Relaxed structures from a DFT study of an O vacancy holding one H in amorphous In-Ga-Zn oxide (In:Ga:Zn = 4:1:1)

They can include metastable forms and reference structures, such as a clean host or a free molecule. Learned potentials proposed many of the starting structures, and made any amorphous part.

A periodic cell (Ga12In48O102Zn12), relaxed in r2SCAN:
174
Lattice="13.239 0 0 0 13.239 0 0 0 13.239" pbc="T T T"
O 10.802 5.051 0.44
O 8.333 8.112 0.375
O 10.719 11.044 0.353
Ga 11.884 6.473 0.586
O 5.631 8.084 0.617
O 1.732 1.833 0.702
In 1.105 3.878 0.787
O 3.273 10.057 0.813
O 4.024 13.203 0.789
O 6.846 11.373 0.89
In 4.839 4.586 1.045
O 0.421 5.91 0.968
O 11.6 8.237 0.981
Zn 8.618 1.932 1.072
In 3.57 7.974 1.138
In 4.775 11.327 1.219
O 8.885 13.23 1.156
In 13.057 0.917 1.406
In 0.02 9.461 1.514
O 6.933 2.621 1.778
O 8.599 5.476 1.892
In 7.158 7.154 1.858
O 3.438 5.947 1.955
O 12.658 2.895 2.071
In 2.902 0.916 2.248
O 4.321 2.807 2.155
O 1.494 8.264 2.319
In 10.717 11.645 2.316
Ga 7.73 12.219 2.257
In 10.888 4.228 2.384
O 1.188 12.925 2.408
O 11.53 0.217 2.647
O 9.469 2.72 2.759
O 6 5.491 2.791
Ga 5.82 1.735 2.943
O 11.737 6.063 2.985
O 12.41 10.627 2.992
O 1.325 4.426 3.119
In 0.791 6.429 3.143
O 8.934 11.098 3.085
In 7.655 4.139 3.222
O 4.081 8.272 3.2
O 4.905 11.005 3.26
Zn 3.093 3.663 3.373
O 7.237 8.479 3.485
O 6.925 0.027 3.57
O 4.483 0.568 3.668
In 4.33 6.262 3.954
In 10.78 1.565 4.07
O 2.24 1.986 4.054
In 0.226 2.995 4.209
In 0.274 12.378 4.167
In 2.372 8.876 4.278
Ga 11.286 7.105 4.434
In 5.476 9.223 4.423
O 6.647 2.528 4.507
O 11.321 3.626 4.533
O 13.025 7.768 4.512
Ga 5.543 12.19 4.49
In 8.487 9.701 4.584
O 10.437 8.769 4.667
O 12.751 1.129 4.871
O 3.971 4.385 4.889
O 2.329 6.801 4.92
O 1.203 10.44 4.868
O 8.249 5.172 4.981
In 12.436 9.703 5.077
O 9.654 0.323 5.247
Ga 3.323 0.782 5.172
O 6.676 10.808 5.267
O 5.36 7.273 5.515
In 7.827 1.146 5.628
O 12.077 11.68 5.577
O 1.828 12.982 5.577
Zn 5.419 3.392 5.69
O 3.736 9.61 5.76
O 4.392 12.56 5.946
In 9.895 4.592 6.128
O 10.801 6.549 6.157
O 0.909 3.082 6.313
Zn 2.616 11.17 6.305
O 4.113 1.988 6.402
Zn 2.831 3.495 6.353
In 7.039 6.266 6.388
O 9.178 10.566 6.434
O 7.958 8.161 6.596
In 10.453 12.204 6.718
In 0.598 0.931 6.797
O 8.788 2.712 6.768
Ga 2.172 6.424 6.756
O 0.426 5.84 6.997
In 9.961 8.605 6.981
O 6.09 4.388 7.134
O 12.127 8.941 7.144
O 6.962 13.149 7.072
Zn 4.517 8.355 7.157
Zn 7.217 11.075 7.166
O 11.375 3.864 7.457
Ga 13.191 4.143 7.524
O 3.032 4.974 7.5
Zn 12.316 7.038 7.481
In 4.935 0.468 7.717
O 12.044 0.739 7.747
O 2.81 7.685 7.931
O 1.532 11.302 7.934
O 8.698 5.329 7.956
In 10.424 2.134 8.062
O 5.704 9.77 8.053
O 5.879 6.906 8.178
O 9.649 0.159 8.327
O 2.108 1.012 8.253
In 7.521 3.556 8.473
O 11.117 11.066 8.544
In 13.123 10.276 8.601
In 4.72 5.197 8.657
In 7.178 8.436 8.748
O 6.243 1.726 8.917
O 9.291 8.36 9.059
O 7.815 11.21 9.09
O 0.383 3.671 9.217
O 4.291 12.44 9.199
In 7.787 0.192 9.262
O 11.704 6.694 9.344
Zn 1.978 2.558 9.426
In 11.487 13.004 9.544
O 8.947 2.439 9.61
In 9.684 6.074 9.639
In 2.085 12.555 9.568
In 4.987 10.557 9.846
O 0.497 8.68 9.868
O 3.546 3.574 9.958
O 6.232 4.374 10.009
In 2.517 7.719 10.04
In 9.587 10.37 9.96
O 13.196 11.902 10.183
O 3.184 9.657 10.283
Zn 5.298 2.643 10.452
O 11.458 1.716 10.557
O 10.699 4.466 10.611
O 4.161 6.23 10.554
Ga 12.231 7.982 10.623
In 12.74 4.881 10.708
O 6.429 8.311 10.75
O 1.498 5.841 10.824
O 1.448 1.354 10.908
Ga 9.996 2.835 11.097
O 10.4 12.13 11.1
Ga 3.042 4.845 11.21
In 6.277 6.239 11.226
O 11.127 9.317 11.213
O 7.564 0.086 11.335
O 8.424 6.08 11.282
O 4.755 1.309 11.648
Ga 13.03 1.754 11.599
O 2.559 12.164 11.559
Zn 5.713 12.925 11.749
O 5.474 10.994 11.837
O 8.566 10.247 11.893
O 12.452 6.727 11.974
In 12.251 11.527 12.095
In 2.421 10.195 12.179
O 13.195 3.476 12.258
In 2.901 0.809 12.384
O 2.507 7.996 12.441
Zn 1.161 6.742 12.611
In 6.765 9.361 12.6
In 8.832 12.228 12.55
O 12.59 0.332 12.743
O 9.119 2.943 12.7
O 0.431 10.302 12.945
O 3.033 4.337 12.962
In 8.692 5.022 13.071
O 6.402 5.233 13.059
In 10.025 9.092 13.063

A periodic cell (Ga12HIn48O101Zn12, charge +1), relaxed in r2SCAN:
174
Lattice="13.239 0 0 0 13.239 0 0 0 13.239" pbc="T T T"
O 5.734 7.738 0.295
O 10.752 11.061 0.343
O 10.816 5.074 0.39
Ga 11.922 6.473 0.483
O 8.338 8.291 0.493
O 1.7 1.891 0.714
O 3.448 9.891 0.73
In 0.872 3.852 0.765
O 3.949 13.202 0.808
O 11.643 8.221 0.869
In 3.715 7.807 1.012
O 6.786 11.174 0.988
Zn 8.558 1.925 1.105
O 0.343 5.907 1.103
O 8.772 13.223 1.103
In 5.246 4.409 1.238
In 4.722 11.36 1.258
In 13.016 0.912 1.414
In 0.047 9.413 1.504
O 6.88 2.713 1.824
O 3.644 5.748 1.818
O 8.639 5.418 1.851
In 7.279 7.14 1.873
O 12.591 2.891 2.099
O 4.315 2.744 2.165
Ga 7.717 12.151 2.23
In 2.863 0.948 2.274
O 1.51 8.198 2.302
In 10.748 11.595 2.328
In 10.844 4.273 2.378
O 1.162 12.936 2.403
O 11.489 0.204 2.642
O 9.458 2.718 2.764
O 6.145 5.511 2.889
Ga 5.832 1.684 2.989
O 12.432 10.574 2.984
O 11.651 6.063 3.072
O 4.153 8.189 3.074
O 8.955 11.115 3.104
O 1.274 4.446 3.185
In 0.698 6.428 3.226
Zn 3.05 3.705 3.287
In 7.764 4.123 3.316
O 4.746 10.994 3.296
O 7.256 8.502 3.447
O 6.851 13.236 3.465
O 4.445 0.56 3.703
In 4.357 6.233 3.931
In 10.783 1.563 4.076
O 2.226 2.019 4.076
In 2.439 8.89 4.161
In 0.288 12.374 4.176
In 0.212 3.006 4.271
In 5.487 9.212 4.364
O 6.677 2.492 4.539
Ga 11.234 7.1 4.511
Ga 5.481 12.182 4.483
O 11.302 3.61 4.579
O 12.989 7.74 4.575
In 8.485 9.712 4.595
O 10.432 8.783 4.708
O 3.988 4.354 4.824
O 1.238 10.427 4.819
O 12.754 1.123 4.885
O 2.352 6.824 4.877
O 8.35 5.201 5.008
In 12.477 9.686 5.086
O 9.638 0.321 5.237
Ga 3.309 0.805 5.199
O 6.663 10.828 5.213
O 5.391 7.275 5.461
O 12.085 11.659 5.568
O 1.827 12.98 5.585
In 7.85 1.164 5.713
Zn 5.414 3.382 5.692
O 3.763 9.592 5.676
O 4.379 12.566 5.984
In 9.949 4.586 6.206
O 10.796 6.56 6.246
Zn 2.846 3.554 6.335
Zn 2.643 11.144 6.265
O 4.096 2.008 6.426
O 0.929 3.079 6.4
In 7.071 6.285 6.361
O 9.149 10.587 6.445
O 7.976 8.185 6.566
Ga 2.193 6.479 6.728
In 10.451 12.198 6.692
In 0.627 0.921 6.824
O 8.825 2.727 6.808
O 0.458 5.861 7.029
In 9.973 8.635 6.986
O 6.126 4.408 7.097
Zn 4.552 8.378 7.096
Zn 7.187 11.088 7.147
O 6.951 13.153 7.106
O 12.141 8.917 7.16
O 3.104 5.05 7.456
Zn 12.313 7.018 7.549
O 11.422 3.864 7.567
Ga 0.001 4.174 7.601
In 4.907 0.485 7.755
O 12.068 0.732 7.751
O 2.824 7.775 7.866
O 1.565 11.245 7.905
O 8.688 5.338 7.984
O 5.708 9.809 8.001
In 10.444 2.113 8.104
O 5.886 6.964 8.114
O 9.661 0.132 8.308
O 2.123 0.951 8.315
In 7.508 3.571 8.495
O 11.119 11.033 8.521
In 4.793 5.25 8.64
In 13.133 10.252 8.577
In 7.174 8.473 8.717
O 6.209 1.753 8.929
O 9.279 8.361 9.054
O 7.798 11.194 9.104
In 7.782 0.204 9.242
O 0.448 3.812 9.339
O 4.373 12.441 9.277
O 11.666 6.612 9.419
Zn 1.972 2.503 9.469
In 11.516 12.954 9.508
O 8.883 2.354 9.6
In 2.167 12.426 9.558
In 9.562 6.16 9.68
O 0.52 8.641 9.819
O 3.512 3.613 9.919
In 9.596 10.359 9.947
In 5.122 10.533 9.88
O 6.235 4.43 10.014
In 2.579 7.849 9.964
H 1.676 5.992 10.219
O 13.222 11.857 10.164
O 3.212 9.775 10.257
O 11.405 1.71 10.493
Zn 5.289 2.726 10.476
O 4.17 6.305 10.526
Ga 12.311 7.912 10.641
O 10.429 4.459 10.687
In 12.463 4.763 10.744
O 6.368 8.475 10.715
Ga 2.848 4.992 10.92
O 1.393 1.405 10.971
Ga 9.891 2.732 11.101
O 10.454 12.099 11.079
O 11.165 9.228 11.205
O 7.567 0.104 11.317
O 8.362 6.286 11.376
In 6.184 6.418 11.437
Ga 12.946 1.708 11.6
O 2.508 12.174 11.593
O 4.712 1.384 11.67
Zn 5.683 12.997 11.671
O 12.724 6.586 11.913
O 8.597 10.276 11.877
O 5.49 11.07 11.871
In 12.306 11.503 12.092
In 2.467 10.185 12.189
O 12.884 3.403 12.303
O 2.504 7.943 12.325
In 2.858 0.818 12.392
In 8.889 12.268 12.494
O 2.252 4.789 12.61
In 6.782 9.454 12.649
O 9.097 2.879 12.732
O 12.542 0.302 12.754
Zn 1.382 6.557 12.821
O 6.485 4.993 12.966
In 8.723 4.973 12.99
In 10.044 9.121 13.04
O 0.491 10.299 12.966

A periodic cell (Ga12HIn48O101Zn12, charge +1), relaxed in HSE06:
174
Lattice="13.239 0 0 0 13.239 0 0 0 13.239" pbc="T T T"
O 10.761 11.057 0.345
O 10.809 5.087 0.426
Ga 11.938 6.466 0.475
O 5.74 7.917 0.511
O 8.374 8.251 0.454
O 1.709 1.88 0.708
In 0.873 3.831 0.736
O 3.396 9.931 0.742
O 3.911 13.166 0.812
O 11.667 8.215 0.853
O 6.746 11.227 0.949
O 8.751 0.006 1.051
Zn 8.566 1.953 1.09
O 0.345 5.877 1.11
In 3.72 7.863 1.063
In 5.242 4.472 1.265
In 4.705 11.342 1.299
In 13.027 0.91 1.432
In 0.048 9.416 1.501
O 6.892 2.744 1.839
O 3.651 5.796 1.839
O 8.601 5.474 1.857
In 7.272 7.204 1.89
O 12.626 2.896 2.089
O 4.325 2.779 2.155
Ga 7.707 12.178 2.18
In 2.872 0.967 2.264
O 1.48 8.207 2.34
In 10.763 11.61 2.317
In 10.891 4.266 2.389
O 1.163 12.963 2.435
O 11.44 0.241 2.589
O 9.472 2.758 2.75
O 6.14 5.533 2.916
Ga 5.84 1.71 2.99
O 12.433 10.583 2.97
O 11.651 6.06 3.094
O 4.116 8.214 3.136
O 8.954 11.142 3.051
O 1.27 4.47 3.24
In 0.679 6.434 3.235
Zn 3.049 3.721 3.288
In 7.77 4.158 3.306
O 4.766 10.992 3.317
O 6.845 0.002 3.436
O 7.261 8.527 3.488
O 4.447 0.581 3.679
In 4.356 6.252 3.951
In 10.784 1.565 4.059
O 2.234 2.025 4.073
In 2.415 8.875 4.216
In 0.318 12.357 4.195
In 0.215 3.005 4.261
In 5.482 9.22 4.394
O 6.688 2.489 4.546
Ga 11.225 7.108 4.516
Ga 5.509 12.194 4.471
O 11.315 3.59 4.564
O 12.973 7.75 4.585
In 8.5 9.768 4.558
O 10.415 8.785 4.702
O 12.76 1.116 4.849
O 3.993 4.368 4.823
O 1.219 10.418 4.84
O 2.345 6.828 4.91
O 8.335 5.189 5.029
In 12.451 9.691 5.081
O 9.648 0.349 5.242
Ga 3.314 0.802 5.184
O 6.671 10.83 5.221
O 5.396 7.279 5.481
O 12.061 11.665 5.529
O 1.829 12.99 5.603
In 7.867 1.186 5.716
Zn 5.414 3.387 5.684
O 3.755 9.596 5.709
O 4.4 12.584 5.951
In 9.938 4.59 6.208
O 10.778 6.561 6.241
Zn 2.832 3.537 6.303
Zn 2.625 11.143 6.291
O 4.092 1.999 6.422
O 0.907 3.087 6.381
In 7.071 6.291 6.378
O 9.171 10.594 6.41
O 7.958 8.179 6.629
Ga 2.187 6.463 6.748
In 10.459 12.209 6.689
In 0.588 0.945 6.793
O 8.827 2.732 6.812
O 0.45 5.871 7.046
In 9.945 8.642 6.982
O 6.13 4.399 7.103
Zn 4.555 8.369 7.118
Zn 7.222 11.071 7.148
O 6.972 13.16 7.084
O 12.108 8.933 7.154
O 11.419 3.847 7.531
O 3.085 5.016 7.452
Zn 12.301 7.035 7.536
Ga 13.228 4.181 7.588
In 4.951 0.479 7.705
O 12.044 0.729 7.737
O 2.844 7.73 7.898
O 1.538 11.223 7.927
O 8.696 5.321 7.994
In 10.44 2.119 8.099
O 5.897 6.93 8.14
O 5.721 9.788 8.057
O 9.663 0.145 8.297
O 2.008 0.974 8.315
In 7.514 3.565 8.489
O 11.119 11.045 8.519
In 4.771 5.23 8.607
In 13.112 10.244 8.592
In 7.168 8.445 8.767
O 6.224 1.728 8.914
O 9.282 8.363 9.058
O 7.853 11.213 9.076
In 7.802 0.192 9.234
O 4.276 12.448 9.158
O 0.442 3.828 9.323
O 11.679 6.626 9.414
Zn 1.933 2.505 9.483
In 2.097 12.474 9.534
In 11.499 12.956 9.502
O 8.896 2.371 9.592
In 9.611 6.135 9.66
O 0.517 8.642 9.822
In 5.021 10.603 9.828
O 3.502 3.578 9.931
O 6.21 4.397 9.989
In 2.577 7.814 9.982
In 9.606 10.346 9.951
O 13.197 11.871 10.168
H 1.67 5.986 10.257
O 3.219 9.713 10.291
Zn 5.26 2.656 10.444
O 11.399 1.679 10.518
O 4.168 6.262 10.501
O 10.505 4.432 10.619
Ga 12.315 7.907 10.648
In 12.505 4.766 10.747
O 6.445 8.309 10.767
Ga 2.874 4.963 10.935
O 1.392 1.39 10.993
Ga 9.903 2.756 11.093
O 10.466 12.082 11.079
O 11.158 9.207 11.207
O 7.599 0.105 11.298
O 8.404 6.155 11.332
In 6.251 6.255 11.279
O 2.523 12.147 11.539
Ga 12.942 1.689 11.612
O 4.72 1.322 11.674
Zn 5.746 12.967 11.731
O 5.545 11.032 11.775
O 12.736 6.574 11.912
O 8.601 10.275 11.878
In 12.307 11.518 12.1
In 2.449 10.175 12.187
O 12.896 3.393 12.291
In 2.865 0.769 12.384
O 2.518 7.937 12.371
In 8.899 12.259 12.473
O 2.264 4.767 12.616
In 6.789 9.403 12.613
O 9.093 2.924 12.713
O 12.562 0.296 12.78
Zn 1.41 6.537 12.845
In 8.714 4.998 13.04
O 6.457 5.066 12.984
In 10.057 9.127 13.042
O 0.482 10.311 12.97

A periodic cell (Ga12In48O102Zn12), relaxed in HSE06:
174
Lattice="13.239 0 0 0 13.239 0 0 0 13.239" pbc="T T T"
O 10.741 11.052 0.348
O 8.324 8.199 0.402
O 10.785 5.054 0.477
Ga 11.882 6.464 0.563
O 5.637 8.083 0.611
O 1.741 1.83 0.697
In 1.109 3.868 0.775
O 3.298 10.047 0.791
O 3.97 13.179 0.805
O 6.769 11.383 0.907
O 0.406 5.892 0.975
O 11.603 8.229 0.95
Zn 8.63 1.942 1.078
In 4.833 4.609 1.057
In 3.586 7.977 1.142
O 8.852 13.231 1.106
In 4.734 11.338 1.294
In 13.071 0.912 1.425
In 0.008 9.445 1.506
O 6.953 2.63 1.813
O 8.539 5.523 1.86
In 7.156 7.198 1.859
O 3.452 5.964 1.965
O 12.697 2.892 2.064
O 4.331 2.828 2.158
Ga 7.72 12.226 2.221
In 2.902 0.949 2.251
O 1.472 8.265 2.338
In 10.736 11.649 2.306
In 10.952 4.208 2.391
O 1.19 12.952 2.445
O 11.484 0.247 2.598
O 9.494 2.755 2.748
O 5.997 5.512 2.797
Ga 5.828 1.75 2.961
O 11.734 6.056 3.009
O 12.414 10.625 2.976
O 1.318 4.443 3.141
In 0.77 6.433 3.149
O 8.943 11.124 3.052
In 7.659 4.173 3.208
O 4.07 8.284 3.21
O 4.857 11.007 3.311
Zn 3.093 3.682 3.376
O 7.229 8.505 3.494
O 6.917 0.017 3.551
O 4.481 0.588 3.659
In 4.331 6.274 3.956
In 10.792 1.565 4.06
O 2.251 1.999 4.064
In 0.241 2.99 4.209
In 0.305 12.36 4.19
In 2.369 8.868 4.291
Ga 11.274 7.106 4.441
In 5.467 9.226 4.439
O 6.656 2.525 4.523
O 11.352 3.599 4.523
O 13.007 7.77 4.518
In 8.495 9.733 4.546
Ga 5.56 12.195 4.495
O 10.421 8.766 4.658
O 12.768 1.116 4.844
O 3.98 4.397 4.889
O 2.325 6.811 4.936
O 1.192 10.425 4.873
O 8.243 5.165 4.99
In 12.42 9.7 5.071
Ga 3.332 0.782 5.173
O 9.668 0.358 5.261
O 6.681 10.8 5.26
O 5.364 7.278 5.508
O 12.054 11.675 5.54
In 7.843 1.167 5.634
O 1.835 12.987 5.597
Zn 5.419 3.398 5.696
O 3.728 9.602 5.773
O 4.411 12.577 5.935
In 9.878 4.603 6.149
O 10.784 6.548 6.155
O 0.903 3.091 6.31
Zn 2.832 3.499 6.346
Zn 2.601 11.157 6.321
O 4.11 1.983 6.413
In 7.027 6.272 6.387
O 9.188 10.566 6.399
O 7.948 8.145 6.627
In 10.454 12.201 6.709
In 0.584 0.952 6.78
O 8.785 2.724 6.772
Ga 2.173 6.42 6.769
O 0.427 5.849 7.024
In 9.935 8.608 6.975
O 6.975 13.157 7.046
O 6.103 4.39 7.141
O 12.095 8.946 7.135
Zn 4.518 8.353 7.17
Zn 7.238 11.063 7.159
O 11.374 3.852 7.43
Ga 13.184 4.15 7.52
O 3.046 4.971 7.5
Zn 12.298 7.043 7.48
In 4.969 0.462 7.694
O 12.041 0.748 7.738
O 2.813 7.671 7.948
In 10.42 2.132 8.036
O 8.708 5.317 7.982
O 1.518 11.267 7.951
O 5.717 9.765 8.091
O 5.868 6.902 8.169
O 9.662 0.166 8.311
O 2.032 1.016 8.267
In 7.524 3.556 8.481
O 11.123 11.078 8.535
In 13.105 10.265 8.607
In 4.725 5.194 8.659
In 7.167 8.41 8.772
O 6.261 1.702 8.914
O 9.277 8.378 9.052
O 7.866 11.239 9.06
O 4.238 12.442 9.127
In 7.809 0.183 9.246
O 0.375 3.688 9.213
O 11.678 6.698 9.343
Zn 1.955 2.555 9.448
In 2.054 12.562 9.549
In 11.493 13.009 9.529
O 8.973 2.454 9.592
In 9.686 6.054 9.659
In 4.922 10.592 9.816
O 0.477 8.671 9.859
O 3.539 3.557 9.978
O 6.223 4.358 9.996
In 2.51 7.702 10.042
In 9.595 10.365 9.955
O 13.186 11.909 10.18
O 3.189 9.615 10.311
Zn 5.286 2.609 10.447
O 4.164 6.215 10.548
O 11.465 1.693 10.584
O 10.723 4.458 10.61
Ga 12.22 7.968 10.622
In 12.752 4.87 10.715
O 1.507 5.842 10.823
O 6.481 8.242 10.773
O 1.453 1.347 10.937
Ga 10.011 2.833 11.088
O 10.438 12.118 11.089
Ga 3.05 4.842 11.213
In 6.285 6.199 11.231
O 11.106 9.288 11.21
O 7.606 0.094 11.312
O 8.434 6.034 11.298
O 2.562 12.137 11.521
Ga 13.035 1.743 11.62
O 4.765 1.267 11.66
O 5.524 10.983 11.757
Zn 5.774 12.91 11.773
O 8.571 10.277 11.888
O 12.459 6.707 11.964
In 12.275 11.547 12.1
In 2.416 10.182 12.183
O 13.198 3.472 12.259
In 2.909 0.764 12.378
O 2.496 7.993 12.473
In 8.881 12.248 12.511
Zn 1.173 6.714 12.623
In 6.761 9.369 12.577
O 9.127 2.943 12.688
O 12.613 0.326 12.769
O 3.014 4.376 12.975
O 6.375 5.177 13.034
O 0.435 10.315 12.959
In 8.68 4.992 13.084
In 10.023 9.117 13.058

A periodic cell (Ga12HIn48O101Zn12, net moment 1 μB), relaxed in r2SCAN:
174
Lattice="13.239 0 0 0 13.239 0 0 0 13.239" pbc="T T T"
O 10.689 11.081 0.333
O 10.859 5.143 0.4
O 8.379 8.084 0.352
Ga 11.944 6.556 0.513
O 5.68 8.124 0.621
O 1.685 1.919 0.698
In 0.785 3.867 0.787
O 3.264 10.025 0.789
O 3.94 13.197 0.793
O 11.651 8.296 0.912
O 6.811 11.368 0.867
Zn 8.568 2.005 1.048
O 8.813 0.066 1.1
In 5.191 4.463 1.118
O 0.368 5.955 1.074
In 3.628 7.924 1.083
In 4.736 11.332 1.2
In 13.006 0.927 1.396
In 0.098 9.479 1.489
O 6.864 2.746 1.768
O 3.594 5.791 1.785
In 7.215 7.151 1.833
O 8.72 5.433 1.945
O 4.305 2.773 2.136
O 12.537 2.894 2.117
In 2.862 0.976 2.245
Ga 7.714 12.25 2.202
O 1.504 8.241 2.336
In 10.737 11.613 2.314
In 10.776 4.341 2.395
O 1.161 12.97 2.398
O 11.508 0.202 2.651
O 9.432 2.729 2.755
O 6.104 5.511 2.835
Ga 5.812 1.733 2.951
O 12.438 10.617 2.966
O 8.919 11.138 3.044
O 1.256 4.455 3.136
O 11.682 6.103 3.059
O 4.097 8.211 3.143
In 0.702 6.452 3.205
O 4.851 10.999 3.238
Zn 3.044 3.736 3.252
In 7.717 4.145 3.299
O 6.868 0.055 3.484
O 7.264 8.495 3.451
O 4.443 0.576 3.668
In 4.351 6.241 3.912
In 10.766 1.595 4.037
O 2.222 2.052 4.061
In 0.188 3.041 4.25
In 2.395 8.886 4.237
In 0.267 12.421 4.163
In 5.486 9.219 4.357
O 6.649 2.531 4.51
Ga 11.246 7.146 4.489
Ga 5.495 12.2 4.453
O 11.265 3.658 4.556
O 13.003 7.782 4.578
In 8.478 9.748 4.554
O 10.424 8.82 4.67
O 3.969 4.367 4.813
O 1.225 10.468 4.834
O 12.727 1.168 4.872
O 2.336 6.798 4.867
O 8.284 5.199 5.021
In 12.459 9.733 5.062
O 9.627 0.342 5.201
Ga 3.297 0.821 5.162
O 6.657 10.836 5.214
O 5.373 7.273 5.479
O 12.063 11.703 5.546
O 1.802 13.029 5.578
In 7.833 1.181 5.664
Zn 5.4 3.406 5.686
O 3.762 9.632 5.684
O 4.36 12.571 5.933
In 9.932 4.614 6.161
O 10.783 6.599 6.214
Zn 2.818 3.531 6.296
Zn 2.631 11.19 6.264
O 4.096 2.007 6.402
O 0.892 3.121 6.365
In 7.043 6.282 6.395
O 9.146 10.61 6.406
O 7.946 8.19 6.595
Ga 2.192 6.447 6.713
In 10.432 12.242 6.676
In 0.588 0.973 6.809
O 8.806 2.737 6.783
O 0.44 5.881 6.979
In 9.952 8.662 6.969
O 6.085 4.391 7.134
Zn 4.539 8.379 7.091
O 12.122 8.984 7.121
Zn 7.192 11.085 7.133
O 6.94 13.155 7.054
O 11.408 3.895 7.519
O 3.059 4.999 7.465
Zn 12.341 7.092 7.483
Ga 13.219 4.213 7.591
In 4.921 0.477 7.7
O 12.02 0.747 7.718
O 2.826 7.759 7.818
O 8.696 5.348 7.947
O 1.535 11.329 7.891
O 5.699 9.789 8.01
In 10.432 2.162 8.096
O 5.876 6.911 8.18
O 9.62 0.183 8.287
O 2.067 1.062 8.3
In 7.528 3.579 8.472
In 13.095 10.341 8.544
O 11.075 11.081 8.505
In 4.722 5.2 8.676
In 7.172 8.458 8.726
O 6.239 1.726 8.9
O 9.29 8.391 9.035
O 7.793 11.211 9.076
In 7.773 0.189 9.244
O 4.282 12.444 9.18
O 0.462 3.829 9.309
O 11.725 6.729 9.342
Zn 1.985 2.6 9.501
In 2.079 12.557 9.535
In 11.444 12.997 9.503
O 8.92 2.439 9.616
In 9.707 6.13 9.59
In 4.993 10.556 9.818
In 2.457 7.744 9.921
O 0.474 8.835 9.853
O 3.604 3.567 9.98
O 6.266 4.38 10.031
In 9.571 10.366 9.95
O 13.174 11.953 10.145
H 1.479 6.273 10.163
O 3.211 9.617 10.258
O 11.405 1.702 10.492
Zn 5.352 2.606 10.454
O 10.649 4.482 10.582
O 4.213 6.203 10.622
Ga 12.3 7.993 10.608
O 6.436 8.355 10.731
In 12.676 4.801 10.828
O 1.402 1.412 10.963
Ga 9.969 2.847 11.097
O 10.389 12.113 11.07
O 8.479 6.17 11.241
In 6.344 6.277 11.222
O 11.141 9.29 11.217
O 7.545 0.099 11.316
Ga 3.443 4.708 11.434
O 2.53 12.149 11.522
Ga 12.94 1.677 11.595
O 4.727 1.308 11.667
Zn 5.696 12.925 11.732
O 5.445 11.004 11.814
O 12.671 6.68 11.914
O 8.56 10.266 11.889
In 2.432 10.161 12.141
In 12.243 11.487 12.052
In 2.854 0.779 12.385
O 12.776 3.336 12.358
O 1.896 4.743 12.353
O 2.523 7.97 12.447
In 8.839 12.259 12.526
In 6.764 9.398 12.593
O 12.551 0.269 12.75
O 9.116 3.011 12.703
Zn 1.356 6.58 12.702
O 0.451 10.314 12.914
In 8.799 5.125 13.041
In 10.027 9.121 13.048
O 6.616 5.391 13.127
